Relaxed structures from a DFT study of interstitial H in a stack of amorphous HfO2 between Pt(111) electrodes

They can include metastable forms and reference structures, such as a clean host or a free molecule. Learned potentials proposed many of the starting structures, and made any amorphous part.

A periodic cell (HHf46O92Pt75), relaxed in r2SCAN:
214
Lattice="10.0476 0 0 0.3865 10.0402 0 -0.5314 -0.224 28.2501" pbc="T T T"
Pt 9.023 7.303 0.034
Pt 7.06 9.313 0.031
Pt 9.785 9.925 0.021
Pt 4.572 1.185 0.132
Pt 5.395 3.788 0.126
Pt 6.252 6.421 0.091
Pt 3.556 5.84 0.154
Pt 9.744 4.149 2.171
Pt 6.232 0.833 2.286
Pt 8.942 1.476 2.259
Pt 1.542 2.089 2.317
Pt 7.024 3.512 2.275
Pt 7.793 6.146 2.282
Pt 0.455 6.79 2.338
Pt 5.842 8.147 2.253
Pt 8.531 8.836 2.297
Pt 3.466 0.078 2.353
Pt 4.23 2.786 2.401
Pt 2.347 4.783 2.358
Pt 5.051 5.47 2.419
Pt 3.123 7.492 2.358
Pt 1.184 9.449 2.368
Pt 7.79 0.342 4.543
Pt 5.85 2.356 4.521
Pt 8.564 3.058 4.499
Pt 5.451 9.697 4.505
Pt 0.396 1.06 4.591
Pt 3.088 1.706 4.598
Pt 1.162 3.777 4.572
Pt 3.859 4.418 4.629
Pt 6.631 5.039 4.555
Pt 9.314 5.715 4.596
Pt 4.659 7.072 4.619
Pt 7.384 7.695 4.566
Pt 10.057 8.38 4.647
Pt 1.925 6.429 4.695
Pt 2.675 9.053 4.667
Pt 4.708 1.223 6.72
Pt 5.48 3.908 6.746
Pt 7.421 1.928 6.76
Pt 2.716 3.325 6.824
Pt 8.159 4.64 6.841
Pt 6.219 6.607 6.834
Pt 4.297 8.638 6.847
Pt 7.043 9.292 6.795
Pt 9.326 -0.036 6.91
Pt 1.95 0.628 6.863
Pt 0.021 2.667 6.862
Pt 3.504 5.996 6.92
Pt 8.927 7.33 6.904
Pt 0.777 5.321 7.008
Pt 1.53 8.001 7.077
Pt 4.324 2.763 8.966
Pt 3.593 0.21 9.088
Pt 6.255 0.808 9.073
Pt 1.621 2.26 9.12
Pt 7.037 3.436 9.102
Pt 5.173 5.431 9.065
Pt 8.913 1.524 9.227
Pt 2.345 4.929 9.178
Pt 7.777 6.26 9.17
Pt 3.157 7.641 9.217
Pt 5.885 8.216 9.151
Pt 9.655 4.207 9.28
Pt 1.225 9.697 9.32
Pt 0.366 6.96 9.371
Pt 8.533 8.921 9.385
O 5.254 4.743 11.115
O 2.753 5.017 11.194
O 9.272 4.275 11.339
O 3.208 7.812 11.315
O 0.94 0.13 11.416
Hf 3.836 3.155 11.512
Hf 4.877 6.756 11.546
O 9.985 6.809 11.519
Hf 8.983 0.836 11.833
Hf 7.178 4.103 11.806
O 3.715 1.022 11.955
Hf 7.924 7.997 12.103
Hf 1.362 8.194 12.053
O 5.841 8.417 12.114
O 7.156 0.023 12.197
Hf 0.956 4.938 12.215
O 6.987 6.128 12.301
O 7.982 2.411 12.567
O 5.458 2.905 12.719
O 2.171 3.147 12.677
O 9.622 8.993 12.966
Hf 5.277 0.248 13.103
Hf 2.083 1.166 13.345
O 0.115 1.658 13.306
O 1.783 6.529 13.357
O 4.635 6.448 13.552
O 2.161 9.076 13.73
O 7.232 4.262 14.02
O 0.075 4.442 13.994
O 7.741 7.724 14.149
O 3.974 1.58 14.377
Hf 8.829 2.799 14.426
Hf 6.452 6.124 14.525
O 4.654 9.138 14.511
Hf 3.254 7.546 14.594
O 6.42 0.929 14.734
Hf 5.575 2.884 14.832
Hf 9.369 8.867 15.118
O 8.917 0.926 15.394
O 1.853 1.217 15.391
O 0.02 7.003 15.534
O 5.062 4.626 15.579
Hf 0.851 5.263 15.728
O 2.723 5.865 15.825
H 8.688 6.492 15.971
Hf 3.666 0.287 16.144
O 7.355 2.917 16.146
O 5.479 7.02 16.145
O 9.867 3.357 16.193
O 7.831 6.022 16.245
O 3.157 8.377 16.463
O 7.978 8.897 16.551
O 4.939 1.906 16.668
O 0.566 9.301 16.71
Hf 7.028 0.854 16.818
Hf 0.447 1.376 16.899
Hf 4.248 5.693 17.236
Hf 8.314 4.349 17.453
O 5.76 9.561 17.535
O 2.151 0.471 17.74
O 0.252 5.232 17.704
Hf 6.745 7.698 17.685
O 8.743 1.234 17.926
Hf 1.794 8.415 18.014
O 3.3 4.062 18.11
O 6.092 4.438 18.079
Hf 4.852 2.81 18.504
O 0.977 2.693 18.586
O 2.558 6.487 18.589
O 5.104 6.877 18.748
O 6.574 1.623 18.851
O 7.837 6.181 18.872
O 4.095 1.146 19.321
O 8.395 3.728 19.267
Hf 1.497 4.62 19.364
O 0.358 7.983 19.511
O 7.419 8.587 19.473
Hf 2.134 1.335 19.671
O 2.82 8.918 19.691
O 0.261 0.506 19.927
Hf 8.627 1.792 19.926
Hf 5.762 0.083 20.054
Hf 6.647 4.751 20.142
Hf 3.75 7.14 20.332
O 4.988 3.609 20.371
Hf 8.773 7.28 20.424
O 2.363 3.069 20.729
O 0.138 5.387 20.82
O 2.668 5.492 21.014
O 7.453 0.702 21.122
O 5.101 8.592 21.2
Hf 1.271 9.053 21.214
O 5.163 5.9 21.326
O 7.371 3.258 21.366
O -0.259 2.532 21.488
O 7.711 5.83 21.542
O 2.33 0.558 21.638
O 5.06 1.101 21.696
Hf 3.829 3.986 22.05
O 0.056 7.691 22.083
O 2.661 7.779 22.088
O 7.8 8.322 22.206
Hf 8.992 4.251 22.335
Hf 6.236 7.171 22.479
Hf 1.377 6.144 22.734
O 0.096 0.096 22.761
Hf 6.666 1.831 22.775
Hf 1.169 1.908 22.783
Hf 3.904 -0.116 22.891
O 0.986 4.075 23.035
O 3.024 2.581 23.328
O 5.531 3.582 23.26
O 3.068 5.246 23.709
O 9.422 5.765 23.662
Hf 9.192 8.851 23.742
O 5.196 8.324 23.811
O 8.152 3.123 23.872
O 7.803 0.588 23.98
O 5.166 0.934 24.1
O 6.313 6.055 24.117
O 2.483 0.025 24.333
O 0.918 7.558 24.574
O 0.728 2.3 24.785
Hf 2.312 3.785 24.942
Hf 6.124 4.308 25.125
O 8.083 7.75 25.14
O -0.324 -0.141 25.446
Hf 8.899 1.728 25.35
Hf 9.376 6.168 25.604
Hf 5.859 7.641 25.587
Hf 1.94 8.959 25.647
O 4.251 3.297 25.684
O 0.993 4.988 25.945
Hf 5.087 1.345 26.001
O 6.826 2.296 25.971
O 7.959 4.776 26.033
O 3.812 8.162 26.166
O 6.271 9.509 26.294
O 5.4 5.822 26.367
Pt -0.409 2.268 28.022
Pt 7.882 4.439 28.128
Pt 0.487 4.96 28.117
Pt 1.45 0.282 28.165
Pt 6.998 1.805 28.241
Pt 2.202 2.909 28.23
Pt 1.063 7.671 28.176
Pt 3.739 8.283 28.23

A periodic cell (HHf46O92Pt75), relaxed in r2SCAN:
214
Lattice="10.0476 0 0 0.3865 10.0402 0 -0.5314 -0.224 28.2501" pbc="T T T"
Pt 9.024 7.297 0.034
Pt 7.06 9.307 0.03
Pt 9.786 9.919 0.02
Pt 4.572 1.179 0.129
Pt 5.394 3.781 0.125
Pt 6.254 6.413 0.089
Pt 3.558 5.833 0.152
Pt 9.748 4.144 2.17
Pt 6.234 0.828 2.285
Pt 8.944 1.471 2.255
Pt 1.546 2.084 2.316
Pt 7.026 3.507 2.273
Pt 7.796 6.142 2.283
Pt 0.458 6.785 2.339
Pt 5.845 8.142 2.252
Pt 8.533 8.832 2.297
Pt 3.468 0.072 2.352
Pt 4.233 2.781 2.4
Pt 2.351 4.777 2.356
Pt 5.055 5.466 2.418
Pt 3.126 7.487 2.358
Pt 1.187 9.444 2.368
Pt 7.792 0.339 4.542
Pt 5.853 2.353 4.522
Pt 8.567 3.054 4.497
Pt 5.454 9.694 4.506
Pt 0.4 1.056 4.59
Pt 3.091 1.702 4.597
Pt 1.167 3.773 4.571
Pt 3.863 4.414 4.629
Pt 6.634 5.035 4.556
Pt 9.318 5.711 4.596
Pt 4.663 7.069 4.619
Pt 7.387 7.691 4.568
Pt 10.06 8.377 4.649
Pt 1.929 6.425 4.694
Pt 2.679 9.049 4.668
Pt 4.711 1.222 6.722
Pt 5.482 3.907 6.75
Pt 7.424 1.928 6.76
Pt 2.72 3.322 6.824
Pt 8.162 4.639 6.842
Pt 6.223 6.605 6.837
Pt 4.301 8.636 6.848
Pt 7.047 9.291 6.795
Pt 9.329 -0.038 6.91
Pt 1.954 0.626 6.863
Pt 0.025 2.665 6.859
Pt 3.508 5.992 6.92
Pt 8.931 7.329 6.907
Pt 0.781 5.32 7.005
Pt 1.536 8 7.078
Pt 4.327 2.764 8.973
Pt 3.597 0.209 9.09
Pt 6.259 0.811 9.073
Pt 1.624 2.259 9.121
Pt 7.039 3.439 9.105
Pt 5.175 5.434 9.071
Pt 8.92 1.528 9.221
Pt 2.349 4.928 9.175
Pt 7.781 6.263 9.174
Pt 3.164 7.637 9.22
Pt 5.891 8.22 9.151
Pt 9.658 4.211 9.277
Pt 1.233 9.695 9.322
Pt 0.372 6.963 9.368
Pt 8.539 8.924 9.387
O 5.252 4.749 11.13
O 2.74 5.009 11.193
O 9.279 4.286 11.335
O 3.212 7.793 11.323
O 0.949 0.13 11.421
Hf 3.835 3.157 11.521
O 10.016 6.813 11.52
Hf 4.896 6.763 11.563
Hf 8.993 0.845 11.824
Hf 7.178 4.115 11.808
O 3.711 1.029 11.961
Hf 7.925 8.01 12.097
Hf 1.381 8.202 12.073
O 5.849 8.434 12.108
O 7.167 0.04 12.2
Hf 0.953 4.951 12.218
O 7.011 6.137 12.303
O 7.996 2.425 12.555
O 5.464 2.894 12.718
O 2.177 3.157 12.701
O 9.631 9 12.965
Hf 5.284 0.268 13.105
O 0.114 1.654 13.314
Hf 2.085 1.174 13.359
O 1.767 6.534 13.408
O 4.655 6.449 13.557
O 2.191 9.076 13.74
O 7.223 4.261 14.025
O 0.059 4.436 13.99
O 7.732 7.763 14.142
O 3.974 1.586 14.385
Hf 8.814 2.803 14.422
O 4.673 9.154 14.519
Hf 6.489 6.139 14.572
Hf 3.296 7.546 14.614
O 6.433 0.95 14.731
Hf 5.568 2.897 14.838
Hf 9.337 8.931 15.1
O 8.91 0.935 15.396
O 1.851 1.226 15.403
O 9.934 6.939 15.531
O 5.031 4.623 15.588
Hf 0.864 5.204 15.724
O 2.698 5.881 15.85
H 8.992 6.627 15.868
O 5.412 7.039 16.124
Hf 3.669 0.287 16.152
O 7.357 2.929 16.158
O -0.165 3.347 16.184
O 7.747 6.043 16.279
O 3.155 8.393 16.47
O 7.967 8.91 16.539
O 4.938 1.913 16.672
O 0.575 9.259 16.657
Hf 7.007 0.859 16.832
Hf 0.434 1.374 16.904
Hf 4.242 5.686 17.252
Hf 8.273 4.416 17.418
O 5.754 9.561 17.517
O 2.122 0.467 17.75
O 0.254 5.24 17.679
Hf 6.753 7.665 17.652
O 8.74 1.173 17.932
Hf 1.792 8.413 18.017
O 3.27 4.05 18.109
O 6.044 4.45 18.086
Hf 4.831 2.808 18.511
O 0.943 2.689 18.597
O 2.555 6.489 18.596
O 5.103 6.886 18.742
O 6.562 1.626 18.845
O 7.828 6.175 18.878
O 8.355 3.721 19.225
O 4.083 1.134 19.315
Hf 1.48 4.619 19.369
O 7.416 8.577 19.448
O 0.35 7.985 19.504
Hf 2.123 1.335 19.675
O 2.816 8.916 19.696
O 0.257 0.506 19.941
Hf 8.624 1.803 19.912
Hf 5.762 0.07 20.038
Hf 6.646 4.74 20.139
Hf 3.748 7.14 20.333
O 4.984 3.599 20.379
Hf 8.765 7.282 20.419
O 2.356 3.073 20.725
O 0.116 5.379 20.802
O 2.652 5.498 21.019
O 7.452 0.7 21.103
O 5.103 8.584 21.195
Hf 1.269 9.052 21.216
O 5.151 5.893 21.329
O 7.377 3.256 21.359
O -0.267 2.533 21.492
O 7.702 5.827 21.541
O 2.33 0.56 21.641
O 5.061 1.084 21.687
Hf 3.823 3.993 22.049
O 0.054 7.687 22.078
O 2.666 7.785 22.096
O 7.797 8.321 22.197
Hf 8.989 4.255 22.339
Hf 6.233 7.165 22.475
O 0.1 0.091 22.766
Hf 6.662 1.825 22.759
Hf 1.166 1.91 22.781
Hf 1.378 6.15 22.751
Hf 3.904 -0.125 22.887
O 0.983 4.082 23.03
O 5.526 3.577 23.249
O 3.019 2.588 23.327
O 3.067 5.25 23.718
O 9.42 5.769 23.665
Hf 9.189 8.848 23.738
O 5.197 8.318 23.809
O 8.129 3.134 23.877
O 7.805 0.591 23.967
O 5.167 0.931 24.093
O 6.314 6.049 24.113
O 2.49 0.027 24.339
O 0.922 7.557 24.571
O 0.72 2.303 24.779
Hf 2.316 3.783 24.946
Hf 6.135 4.296 25.112
O 8.081 7.748 25.136
Hf 8.895 1.725 25.348
O -0.329 -0.144 25.444
Hf 9.375 6.168 25.609
Hf 5.857 7.633 25.585
Hf 1.942 8.96 25.646
O 4.258 3.292 25.679
O 0.992 4.988 25.942
Hf 5.084 1.337 25.995
O 6.827 2.282 25.98
O 7.965 4.77 26.035
O 3.81 8.152 26.164
O 6.268 9.502 26.292
O 5.411 5.811 26.365
Pt -0.407 2.262 28.019
Pt 7.885 4.434 28.129
Pt 0.49 4.953 28.116
Pt 1.451 0.276 28.162
Pt 6.999 1.801 28.237
Pt 2.204 2.903 28.223
Pt 1.063 7.664 28.175
Pt 3.74 8.275 28.228

A periodic cell (HHf46O92Pt75), relaxed in r2SCAN:
214
Lattice="10.0476 0 0 0.3865 10.0402 0 -0.5314 -0.224 28.2501" pbc="T T T"
Pt 2.756 3.114 0.038
Pt 9.043 7.238 0.038
Pt 4.278 8.509 -0.003
Pt 7.08 9.274 0.048
Pt 7.52 1.895 0.077
Pt 5.504 3.777 0.094
Pt 6.265 6.439 0.109
Pt 9.804 9.893 0.066
Pt 4.628 1.193 0.158
Pt 3.551 5.802 0.158
Pt 9.759 4.151 2.127
Pt 6.271 0.815 2.342
Pt 1.577 2.098 2.337
Pt 7.063 3.504 2.272
Pt 7.809 6.141 2.275
Pt 0.475 6.794 2.345
Pt 5.864 8.15 2.279
Pt 8.56 8.811 2.319
Pt 3.503 0.092 2.376
Pt 9.006 1.439 2.354
Pt 4.269 2.804 2.404
Pt 2.359 4.797 2.36
Pt 5.067 5.471 2.41
Pt 3.152 7.5 2.359
Pt 1.223 9.446 2.398
Pt 5.886 2.382 4.527
Pt 8.594 3.086 4.498
Pt 6.652 5.067 4.544
Pt 5.481 9.706 4.537
Pt 7.831 0.347 4.588
Pt 0.46 1.076 4.646
Pt 3.134 1.726 4.619
Pt 1.182 3.796 4.569
Pt 3.877 4.437 4.629
Pt 9.343 5.736 4.589
Pt 4.682 7.085 4.628
Pt 7.414 7.709 4.586
Pt 1.95 6.446 4.695
Pt 10.097 8.399 4.675
Pt 2.721 9.067 4.689
Pt 4.748 1.245 6.738
Pt 5.501 3.937 6.737
Pt 7.449 1.954 6.772
Pt 2.733 3.358 6.828
Pt 8.183 4.672 6.825
Pt 6.24 6.631 6.845
Pt 7.073 9.309 6.822
Pt 9.357 -0.01 6.941
Pt 1.99 0.658 6.892
Pt 0.042 2.701 6.869
Pt 3.524 6.022 6.926
Pt 8.957 7.354 6.913
Pt 4.327 8.662 6.876
Pt 0.805 5.349 7.02
Pt 1.561 8.025 7.086
Pt 4.342 2.799 8.955
Pt 3.598 0.248 9.126
Pt 6.268 0.846 9.092
Pt 1.643 2.305 9.137
Pt 7.053 3.474 9.077
Pt 5.199 5.47 9.064
Pt 8.928 1.56 9.236
Pt 2.367 4.973 9.2
Pt 7.797 6.298 9.168
Pt 3.171 7.678 9.232
Pt 5.901 8.26 9.171
Pt 9.665 4.235 9.275
Pt 1.238 9.742 9.332
Pt 0.383 6.995 9.374
Pt 8.548 8.956 9.393
O 5.272 4.74 11.083
O 2.804 5.067 11.219
O 9.251 4.283 11.312
O 3.188 7.822 11.327
O 0.922 0.125 11.42
Hf 3.827 3.153 11.506
O 10.005 6.813 11.502
Hf 4.837 6.724 11.597
Hf 8.958 0.836 11.842
Hf 7.165 4.122 11.827
O 3.699 1.031 11.944
Hf 7.896 8.007 12.12
Hf 1.353 8.204 12.091
O 5.818 8.408 12.085
O 7.126 0.029 12.199
Hf 0.955 4.937 12.164
O 6.986 6.136 12.307
O 7.953 2.416 12.566
O 2.143 3.152 12.635
O 5.427 2.936 12.721
O 9.604 9.003 12.971
Hf 5.243 0.238 13.106
O 0.09 1.68 13.286
Hf 2.051 1.176 13.356
O 1.748 6.493 13.395
O 4.617 6.425 13.565
O 2.154 9.077 13.748
O 0.022 4.466 13.914
O 7.212 4.265 14.021
O 7.725 7.761 14.156
O 3.941 1.574 14.369
Hf 8.798 2.815 14.423
O 4.624 9.128 14.485
Hf 6.481 6.138 14.595
Hf 3.251 7.53 14.632
O 6.368 0.928 14.735
Hf 5.521 2.894 14.836
Hf 9.338 8.888 15.149
O 8.889 0.969 15.38
O 1.79 1.299 15.374
O 5.026 4.628 15.589
Hf 0.771 5.365 15.582
O 0.178 7.162 15.576
O 2.673 5.827 15.835
Hf 3.68 0.28 16.149
O 7.281 2.917 16.119
O 5.344 7.054 16.09
O 9.786 3.508 16.194
O 7.65 6.027 16.309
O 3.089 8.403 16.462
O 7.969 8.929 16.586
O 4.882 1.957 16.69
Hf 6.974 0.867 16.811
O 0.518 9.415 16.764
Hf 0.432 1.443 16.9
Hf 4.202 5.671 17.229
O 5.685 9.565 17.338
Hf 8.116 4.393 17.374
Hf 6.704 7.67 17.605
O 2.164 0.521 17.732
O 0.166 5.355 17.732
O 8.695 1.339 17.887
Hf 1.756 8.483 18.002
O 3.283 4.063 18.128
O 6.021 4.416 18.108
H -0.02 6.242 18.084
O 0.965 2.724 18.574
Hf 4.794 2.77 18.572
O 2.503 6.485 18.613
O 5.051 6.916 18.693
O 6.524 1.58 18.856
O 7.787 6.21 18.883
O 8.338 3.757 19.232
O 4.078 1.084 19.397
Hf 1.591 4.566 19.44
O 0.283 7.905 19.441
O 7.344 8.617 19.431
Hf 2.087 1.32 19.68
O 2.764 8.931 19.697
O 0.215 0.428 19.813
Hf 8.624 1.817 19.892
Hf 5.783 0.111 20.166
Hf 6.662 4.733 20.159
Hf 3.727 7.156 20.302
O 5.038 3.578 20.424
Hf 8.671 7.337 20.413
O 2.504 3.083 20.616
O 0.195 5.369 20.828
O 2.709 5.47 21.046
O 7.489 0.744 21.164
O 5.036 8.63 21.209
Hf 1.205 9.046 21.195
O -0.067 2.565 21.264
O 5.17 5.94 21.265
O 7.421 3.256 21.409
O 7.716 5.843 21.541
O 2.225 0.583 21.644
O 5.101 1.137 21.792
Hf 3.831 3.941 22.073
O -0.001 7.67 22.063
O 2.593 7.764 22.052
Hf 9.08 4.23 22.207
O 7.732 8.346 22.173
Hf 6.172 7.192 22.465
O -0.024 0.096 22.717
Hf 1.384 6.14 22.736
Hf 3.837 -0.054 22.912
Hf 6.698 1.846 22.913
Hf 1.044 1.884 22.863
O 1.036 4.042 23.03
O 2.987 2.509 23.296
O 5.565 3.62 23.268
O 8.673 2.743 23.602
O 9.408 5.684 23.634
O 3.093 5.215 23.72
Hf 9.142 8.809 23.734
O 5.137 8.364 23.796
O 7.693 0.444 24.074
O 6.229 6.112 24.12
O 5.05 0.93 24.181
O 2.338 -0.042 24.262
O 0.909 7.493 24.553
O 0.825 2.242 24.922
Hf 2.291 3.745 24.95
O 8.071 7.7 25.136
Hf 5.956 4.398 25.161
Hf 8.914 1.663 25.339
O -0.33 -0.196 25.43
O 6.829 2.462 25.413
Hf 9.33 6.101 25.563
Hf 5.818 7.702 25.569
Hf 1.907 8.907 25.634
O 4.199 3.287 25.72
Hf 5.258 1.406 26.038
O 7.867 4.769 25.957
O 0.974 4.96 25.957
O 3.809 8.231 26.18
O 6.316 9.524 26.318
O 5.306 5.925 26.4
Pt 9.612 2.217 28.033
Pt 7.824 4.334 28.06
Pt 0.453 4.904 28.092
Pt 1.474 0.266 28.2
Pt 1.081 7.641 28.197

A periodic cell (HHf46O92Pt75), relaxed in r2SCAN:
214
Lattice="10.0476 0 0 0.3865 10.0402 0 -0.5314 -0.224 28.2501" pbc="T T T"
Pt 2.746 3.15 0.045
Pt 9.038 7.274 0.048
Pt 4.282 8.543 0.001
Pt 7.522 1.936 0.088
Pt 5.496 3.81 0.084
Pt 6.257 6.47 0.112
Pt 7.078 9.311 0.061
Pt 9.799 9.932 0.078
Pt 4.618 1.226 0.156
Pt 3.548 5.838 0.161
Pt 9.733 4.161 2.137
Pt 6.25 0.832 2.345
Pt 1.553 2.111 2.338
Pt 7.035 3.521 2.274
Pt 7.791 6.154 2.278
Pt 0.458 6.805 2.347
Pt 5.849 8.163 2.284
Pt 8.541 8.822 2.33
Pt 3.486 0.106 2.369
Pt 8.983 1.448 2.364
Pt 4.249 2.821 2.401
Pt 2.337 4.81 2.361
Pt 5.047 5.485 2.41
Pt 3.136 7.514 2.36
Pt 1.205 9.458 2.399
Pt 5.852 2.387 4.528
Pt 8.56 3.085 4.498
Pt 6.621 5.069 4.546
Pt 5.451 9.706 4.533
Pt 7.792 0.339 4.594
Pt 0.429 1.072 4.644
Pt 3.106 1.726 4.61
Pt 1.15 3.794 4.567
Pt 3.847 4.438 4.627
Pt 9.314 5.736 4.588
Pt 4.655 7.083 4.632
Pt 7.382 7.703 4.593
Pt 1.923 6.442 4.694
Pt 10.071 8.395 4.673
Pt 2.697 9.064 4.681
Pt 4.714 1.234 6.732
Pt 5.46 3.936 6.74
Pt 7.409 1.945 6.765
Pt 2.699 3.344 6.818
Pt 8.147 4.665 6.821
Pt 7.034 9.295 6.83
Pt 9.317 -0.028 6.927
Pt 1.959 0.642 6.877
Pt 0.006 2.688 6.859
Pt 3.491 6.009 6.927
Pt 6.201 6.619 6.857
Pt 8.918 7.34 6.911
Pt 4.296 8.652 6.87
Pt 0.772 5.336 7.014
Pt 1.529 8.009 7.077
Pt 4.307 2.782 8.943
Pt 3.566 0.223 9.118
Pt 6.233 0.833 9.098
Pt 1.607 2.28 9.118
Pt 7.006 3.459 9.056
Pt 5.158 5.469 9.093
Pt 8.888 1.537 9.208
Pt 2.341 4.944 9.192
Pt 7.742 6.275 9.178
Pt 3.158 7.641 9.213
Pt 5.874 8.252 9.175
Pt 9.625 4.204 9.256
Pt 1.204 9.711 9.294
Pt 0.329 6.949 9.357
Pt 8.514 8.935 9.398
O 5.235 4.709 11.118
O 2.784 5 11.205
O 9.207 4.242 11.288
O 3.205 7.797 11.283
O 0.885 0.117 11.356
Hf 3.796 3.09 11.481
O 9.879 6.785 11.461
Hf 8.913 0.761 11.81
Hf 7.132 4.059 11.798
Hf 4.766 6.635 11.77
O 3.66 0.944 11.916
Hf 1.299 8.159 11.934
Hf 0.919 4.869 12.146
Hf 7.889 7.926 12.124
O 5.8 8.319 12.11
O 7.087 -0.051 12.229
O 6.956 6.064 12.405
O 7.944 2.346 12.514
O 2.092 3.08 12.586
O 5.405 2.812 12.668
O 9.588 8.952 12.927
Hf 5.192 0.148 13.091
O 1.741 6.483 13.167
Hf 2.034 1.096 13.304
O 0.069 1.599 13.271
O 2.063 9.048 13.618
O 4.537 6.43 13.715
O 7.14 4.111 13.939
O -0.021 4.484 13.901
O 7.827 7.668 14.206
O 3.915 1.557 14.34
Hf 8.826 2.775 14.361
O 4.483 9.06 14.471
Hf 2.961 7.469 14.57
Hf 6.706 5.991 14.686
O 6.256 0.77 14.781
Hf 5.509 2.855 14.792
Hf 9.377 8.851 15.128
O 1.823 1.074 15.341
O 8.87 0.875 15.374
O 0.559 7.326 15.408
O 5.05 4.577 15.632
Hf 0.521 5.37 15.716
O 2.541 5.683 15.776
O 7.306 2.791 15.979
O 8.29 5.463 15.959
Hf 3.716 0.24 16.094
O -0.066 3.257 16.057
O 5.785 6.866 16.266
O 3.226 8.121 16.532
O 8.026 8.879 16.64
Hf 7.027 0.836 16.748
O 4.905 1.915 16.663
Hf 0.539 1.379 16.879
O 0.484 9.402 16.886
Hf 4.114 5.825 17.089
Hf 8.387 3.942 17.406
O 5.7 9.556 17.393
O 2.269 0.426 17.698
O 8.753 1.763 17.825
O 0.209 5.192 17.756
Hf 6.675 7.844 17.783
Hf 1.796 8.449 18.032
O 3.464 4.214 18.148
O 6.373 4.266 18.126
H 8.976 6.111 18.358
O 1.194 2.721 18.458
Hf 4.918 2.846 18.478
O 2.51 6.515 18.634
O 8.098 6.388 18.749
O 6.63 1.511 18.829
O 5.124 6.815 18.765
O 4.178 1.183 19.368
O 8.539 3.862 19.407
Hf 1.599 4.636 19.354
Hf 2.203 1.359 19.644
O 0.369 8.048 19.568
O 7.342 8.609 19.62
O 2.838 8.959 19.7
O 0.269 0.545 19.791
Hf 8.68 1.86 19.959
Hf 6.705 4.739 20.139
Hf 5.822 0.2 20.236
Hf 3.769 7.166 20.332
O 5.092 3.612 20.375
O 2.525 3.128 20.607
Hf 8.802 7.422 20.567
O 0.246 5.506 20.866
O 2.734 5.513 21.037
O 7.532 0.8 21.223
O 5.076 8.679 21.24
Hf 1.29 9.132 21.214
O -0.034 2.642 21.287
O 5.194 5.94 21.324
O 7.421 3.304 21.434
O 7.74 5.912 21.479
O 2.299 0.647 21.633
O 5.126 1.22 21.825
Hf 3.873 3.997 22.033
O 0.084 7.778 22.144
O 2.649 7.815 22.066
Hf 9.11 4.294 22.194
O 7.805 8.378 22.268
Hf 6.212 7.241 22.474
O 0.027 0.19 22.72
Hf 1.432 6.186 22.731
Hf 3.881 -0.01 22.942
Hf 1.116 1.959 22.851
Hf 6.726 1.924 22.983
O 1.064 4.105 23.03
O 3.04 2.581 23.299
O 5.587 3.686 23.281
O 8.677 2.848 23.62
O 9.431 5.753 23.622
O 3.131 5.274 23.711
O 5.187 8.41 23.815
Hf 9.215 8.891 23.801
O 7.752 0.519 24.118
O 6.309 6.172 24.127
O 5.093 0.977 24.205
O 2.381 0.005 24.27
O 0.942 7.551 24.602
O 0.873 2.308 24.903
Hf 2.342 3.812 24.946
Hf 5.993 4.457 25.164
O 8.129 7.768 25.187
Hf 8.972 1.75 25.348
O 6.854 2.525 25.401
O -0.262 -0.111 25.451
Hf 9.374 6.146 25.561
Hf 5.881 7.752 25.584
O 4.235 3.346 25.737
Hf 1.96 8.959 25.664
O 7.902 4.82 25.969
O 1.008 5.003 25.953
Hf 5.295 1.466 26.067
O 3.855 8.276 26.189
O 6.342 9.58 26.334
O 5.332 5.979 26.394
Pt 9.609 2.259 28.036
Pt 7.828 4.375 28.064
Pt 0.452 4.949 28.104
Pt 1.468 0.3 28.211
Pt 1.078 7.678 28.204
